Relaxed structures: AlSb/GaSb on In0.3125Ga0.6875Sb(110)

Each layer is strained to the substrate's lattice, and an alloy is one quasirandom cell.

Bulk AlSb, strained in its (110) plane (AlSb), relaxed in r2SCAN+rVV10:
{"group": "Imm2", "cell": {"a": 4.329, "b": 4.412, "c": 6.24}, "sites": [["Al", "2a", 0, 0, 0.2514], ["Sb", "2b", 0, 0.5, 0.4986]]}

Bulk GaSb, strained in its (110) plane (GaSb), relaxed in r2SCAN+rVV10:
{"group": "Imm2", "cell": {"a": 4.276, "b": 4.412, "c": 6.24}, "sites": [["Ga", "2a", 0, 0, 0.2519], ["Sb", "2b", 0, 0.5, 0.4981]]}

A superlattice of the two layers (8 Al, 8 Ga and 16 Sb atoms), relaxed in r2SCAN:
32
Lattice="4.4123 0 0 0 6.24 0 0 0 34.4183" pbc="T T T"
Sb 2.206 4.682 1.086
Al 0 6.226 1.085
Al 2.206 3.105 3.249
Sb 0 1.562 3.251
Sb 2.206 4.683 5.412
Al 0 6.226 5.414
Sb 0 1.564 7.576
Al 2.206 3.106 7.576
Sb 2.206 4.684 9.738
Al 0 6.226 9.739
Sb 0 1.563 11.902
Al 2.206 3.106 11.901
Sb 2.206 4.682 14.063
Al 0 6.225 14.065
Sb 0 1.562 16.228
Al 2.206 3.106 16.229
Sb 2.206 4.698 18.379
Ga 0 6.232 18.382
Sb 0 1.579 20.517
Ga 2.206 3.115 20.52
Sb 2.206 4.697 22.658
Ga 0 6.234 22.656
Sb 0 1.576 24.796
Ga 2.206 3.113 24.796
Sb 2.206 4.696 26.936
Ga 0 6.233 26.936
Sb 0 1.577 29.075
Ga 2.206 3.114 29.077
Sb 2.206 4.699 31.215
Ga 0 6.235 31.213
Ga 2.206 3.113 33.349
Sb 0 1.579 33.353
